Relaxed structures: Ba2Ga3Si

Films of Ba2Ga3Si with (11-20) faces were cut to different thicknesses. Each has the bulk's composition, and bare surfaces. Indices refer to the conventional cell of the ordered crystal (P-6m2). The in-plane lattice was held at the bulk's, and all atoms relaxed.

Ba2Ga3Si (P-6m2), relaxed in PBEsol:
{"group": "P-6m2", "cell": {"a": 4.3, "c": 10.065}, "sites": [["Ba", "2g", 0, 0, 0.2491], ["Ga", "1c", "1/3", "2/3", 0], ["Ga", "1d", "1/3", "2/3", 0.5], ["Ga", "1e", "2/3", "1/3", 0], ["Si", "1f", "2/3", "1/3", 0.5]]}

The (11-20) surface of Ba2Ga3Si (P-6m2), 4.3 Å film, relaxed in r2SCAN:
12
Lattice="10.2905 0 0 0 7.4985 0 0 0 15.1502" pbc="T T F"
Ba 2.696 3.81 6.312
Ba 7.594 3.81 6.312
Ga 0 1.219 6.409
Ga 5.145 1.091 6.491
Si 5.145 6.238 6.738
Ga 0 6.328 6.795
Si 5.145 2.489 8.412
Ga 0 2.579 8.355
Ga 5.145 4.84 8.659
Ga 0 4.968 8.742
Ba 2.696 0.061 8.838
Ba 7.594 0.061 8.838

The (11-20) surface of Ba2Ga3Si (P-6m2), 4.3 Å film, relaxed in PBEsol:
12
Lattice="10.0647 0 0 0 7.4486 0 0 0 15.1502" pbc="T T F"
Ga 0 1.228 6.411
Ba 2.63 3.786 6.353
Ba 7.434 3.786 6.353
Ga 5.032 1.087 6.469
Ga 0 6.272 6.746
Si 5.032 6.188 6.751
Ga 0 2.548 8.404
Si 5.032 2.463 8.399
Ga 5.032 4.811 8.681
Ga 0 4.952 8.74
Ba 2.63 0.062 8.797
Ba 7.434 0.062 8.797

The (11-20) surface of Ba2Ga3Si (P-6m2), 6.5 Å film, relaxed in r2SCAN:
18
Lattice="10.2905 0 0 0 7.4985 0 0 0 17.3004" pbc="T T F"
Ba 2.649 3.82 6.301
Ba 7.642 3.82 6.301
Ga 0 1.268 6.488
Si 5.145 6.174 6.472
Ga 0 6.301 6.533
Ga 5.145 1.053 6.713
Ga 0 2.463 8.65
Si 5.145 2.551 8.65
Ga 0 5.027 8.65
Ga 5.145 5.093 8.65
Ba 2.596 7.49 8.65
Ba 7.694 7.49 8.65
Ga 5.145 1.053 10.587
Ga 0 1.268 10.813
Si 5.145 6.174 10.828
Ga 0 6.301 10.768
Ba 2.649 3.82 10.999
Ba 7.642 3.82 10.999

The (11-20) surface of Ba2Ga3Si (P-6m2), 6.5 Å film, relaxed in PBEsol:
18
Lattice="10.0647 0 0 0 7.4486 0 0 0 17.3004" pbc="T T F"
Ba 2.611 3.79 6.361
Ba 7.454 3.79 6.361
Ga 0 1.271 6.488
Si 5.032 6.124 6.469
Ga 0 6.252 6.538
Ga 5.032 1.059 6.708
Ga 0 2.447 8.65
Si 5.032 2.547 8.65
Ga 0 4.985 8.65
Ga 5.032 5.063 8.65
Ba 2.55 7.438 8.65
Ba 7.515 7.438 8.65
Ga 5.032 1.059 10.592
Ga 0 1.271 10.813
Si 5.032 6.124 10.831
Ga 0 6.252 10.762
Ba 2.611 3.79 10.939
Ba 7.454 3.79 10.939

The (11-20) surface of Ba2Ga3Si (P-6m2), 8.6 Å film, relaxed in r2SCAN:
24
Lattice="10.2905 0 0 0 7.4985 0 0 0 19.4506" pbc="T T F"
Ba 2.679 3.786 6.188
Ba 7.611 3.786 6.188
Ga 0 1.375 6.359
Ga 5.145 1.149 6.484
Si 5.145 6.207 6.605
Ga 0 6.434 6.657
Ga 0 2.415 8.623
Si 5.145 2.476 8.604
Ga 0 4.913 8.557
Ga 5.145 4.965 8.664
Ba 2.623 7.491 8.662
Ba 7.668 7.491 8.662
Ga 5.145 1.216 10.787
Ba 2.623 3.742 10.788
Ba 7.668 3.742 10.788
Ga 0 6.165 10.828
Si 5.145 6.226 10.847
Ga 0 1.164 10.893
Si 5.145 2.458 12.845
Ga 0 2.685 12.793
Ga 5.145 4.898 12.966
Ga 0 5.124 13.091
Ba 2.679 0.036 13.263
Ba 7.611 0.036 13.263

The (11-20) surface of Ba2Ga3Si (P-6m2), 8.6 Å film, relaxed in PBEsol:
24
Lattice="10.0647 0 0 0 7.4486 0 0 0 19.4506" pbc="T T F"
Ba 2.634 3.76 6.254
Ba 7.431 3.76 6.254
Ga 0 1.397 6.357
Ga 5.032 1.144 6.493
Si 5.032 6.155 6.616
Ga 0 6.398 6.656
Ga 0 2.38 8.646
Si 5.032 2.464 8.609
Ga 0 4.867 8.553
Ga 5.032 4.935 8.683
Ba 2.572 7.44 8.679
Ba 7.493 7.44 8.679
Ga 5.032 1.211 10.768
Ba 2.572 3.715 10.771
Ba 7.493 3.715 10.771
Ga 0 6.104 10.804
Si 5.032 6.189 10.841
Ga 0 1.143 10.898
Si 5.032 2.431 12.835
Ga 0 2.673 12.795
Ga 5.032 4.868 12.958
Ga 0 5.122 13.094
Ba 2.634 0.036 13.196
Ba 7.431 0.036 13.196
